Relaxed surfaces of PbPdGe (P213)

Miller indices refer to the conventional cell with roughly a = 6.5 Å. A slab's termination, or an adsorbate's site, needn't be the most stable one. Unless it was free, the lattice is the bulk crystal's, which may come from another functional.

A (100) slab (8 Ge, 8 Pb and 8 Pd atoms), relaxed in RPBE with the first 12 atoms held:
24
Lattice="6.6026 0 0 0 6.6026 0 0 0 26.9888" pbc="T T F"
Pd 6.284 0.318 10.511
Ge 1.293 2.008 11.486
Pb 2.037 5.338 11.458
Pb 4.566 2.037 12.23
Ge 5.309 5.309 12.201
Pd 0.318 3.62 13.176
Pd 3.62 6.284 13.813
Pb 1.265 1.265 14.759
Ge 2.008 4.595 14.788
Ge 4.595 1.293 15.502
Pb 5.338 4.566 15.531
Pd 2.983 2.983 16.477
Pb 0.495 2.251 7.762
Ge 0.989 5.08 8.636
Pb 4.564 5.095 8.752
Pd 2.298 0.516 9.093
Ge 4.546 1.63 9.113
Pd 2.612 3.199 9.705
Pd 5.913 0.103 17.283
Ge 1.245 1.672 17.876
Pd 5.599 2.786 17.896
Pb 1.263 4.809 18.237
Ge 4.291 4.824 18.353
Pb 3.796 1.05 19.227

A (100) slab (8 Ge, 8 Pb and 8 Pd atoms), relaxed in RPBE with the first 17 atoms held:
24
Lattice="6.6026 0 0 0 6.6026 0 0 0 26.9888" pbc="T T F"
Pb 0.495 2.251 6.512
Ge 0.989 5.08 7.386
Pb 4.564 5.095 7.502
Pd 2.298 0.516 7.843
Ge 4.546 1.63 7.863
Pd 2.612 3.199 8.455
Pd 6.284 0.318 9.261
Ge 1.293 2.008 10.236
Pb 2.037 5.338 10.208
Pb 4.566 2.037 10.98
Ge 5.309 5.309 10.951
Pd 0.318 3.62 11.926
Pd 3.62 6.284 12.563
Pb 1.265 1.265 13.509
Ge 2.008 4.595 13.538
Ge 4.595 1.293 14.252
Pb 5.338 4.566 14.281
Pd 3.001 3.034 15.298
Pd 5.917 0.104 16.03
Ge 1.259 1.66 16.614
Pd 5.62 2.789 16.655
Pb 1.244 4.811 17.045
Ge 4.284 4.822 17.093
Pb 3.808 1.047 17.977

A (100) slab with H added as an adsorbate (8 Ge, 1 H, 8 Pb and 8 Pd atoms), relaxed in RPBE with the first 17 atoms held:
25
Lattice="6.6026 0 0 0 6.6026 0 0 0 26.9888" pbc="T T F"
Pb 0.495 2.251 6.512
Ge 0.989 5.08 7.386
Pb 4.564 5.095 7.502
Pd 2.298 0.516 7.843
Ge 4.546 1.63 7.863
Pd 2.612 3.199 8.455
Pd 6.284 0.318 9.261
Ge 1.293 2.008 10.236
Pb 2.037 5.338 10.208
Pb 4.566 2.037 10.98
Ge 5.309 5.309 10.951
Pd 0.318 3.62 11.926
Pd 3.62 6.284 12.563
Pb 1.265 1.265 13.509
Ge 2.008 4.595 13.538
Ge 4.595 1.293 14.252
Pb 5.338 4.566 14.281
Pd 2.985 3.05 15.326
Pd 5.893 0.182 16.048
Ge 1.214 1.725 16.617
Ge 4.076 4.937 16.911
Pd 5.553 2.825 16.95
Pb 1.135 4.867 17.105
Pb 3.703 1.002 18.041
H 5.032 4 18.112

A (100) slab with H added as an adsorbate (8 Ge, 1 H, 8 Pb and 8 Pd atoms), relaxed in RPBE with the first 17 atoms held:
25
Lattice="6.6026 0 0 0 6.6026 0 0 0 26.9888" pbc="T T F"
Pb 0.495 2.251 6.512
Ge 0.989 5.08 7.386
Pb 4.564 5.095 7.502
Pd 2.298 0.516 7.843
Ge 4.546 1.63 7.863
Pd 2.612 3.199 8.455
Pd 6.284 0.318 9.261
Ge 1.293 2.008 10.236
Pb 2.037 5.338 10.208
Pb 4.566 2.037 10.98
Ge 5.309 5.309 10.951
Pd 0.318 3.62 11.926
Pd 3.62 6.284 12.563
Pb 1.265 1.265 13.509
Ge 2.008 4.595 13.538
Ge 4.595 1.293 14.252
Pb 5.338 4.566 14.281
Pd 2.882 3.002 15.378
Pd 5.686 6.589 16.249
Pd 5.506 2.752 16.464
Ge 1.084 1.554 16.555
Ge 4 4.747 17.141
Pb 1.015 4.7 17.213
Pb 3.626 1.144 17.965
H 3.926 4.435 18.71

A (100) slab with H added as an adsorbate (8 Ge, 1 H, 8 Pb and 8 Pd atoms), relaxed in RPBE with the first 17 atoms held:
25
Lattice="6.6026 0 0 0 6.6026 0 0 0 26.9888" pbc="T T F"
Pb 0.495 2.251 6.512
Ge 0.989 5.08 7.386
Pb 4.564 5.095 7.502
Pd 2.298 0.516 7.843
Ge 4.546 1.63 7.863
Pd 2.612 3.199 8.455
Pd 6.284 0.318 9.261
Ge 1.293 2.008 10.236
Pb 2.037 5.338 10.208
Pb 4.566 2.037 10.98
Ge 5.309 5.309 10.951
Pd 0.318 3.62 11.926
Pd 3.62 6.284 12.563
Pb 1.265 1.265 13.509
Ge 2.008 4.595 13.538
Ge 4.595 1.293 14.252
Pb 5.338 4.566 14.281
Pd 3.034 3.07 15.347
Pd 5.906 0.106 16.002
Ge 1.336 1.554 16.564
Pd 5.645 2.784 16.773
Pb 1.337 4.926 17.004
Ge 4.337 4.859 17.12
H 0.37 2.685 17.808
Pb 3.82 1.022 18.043
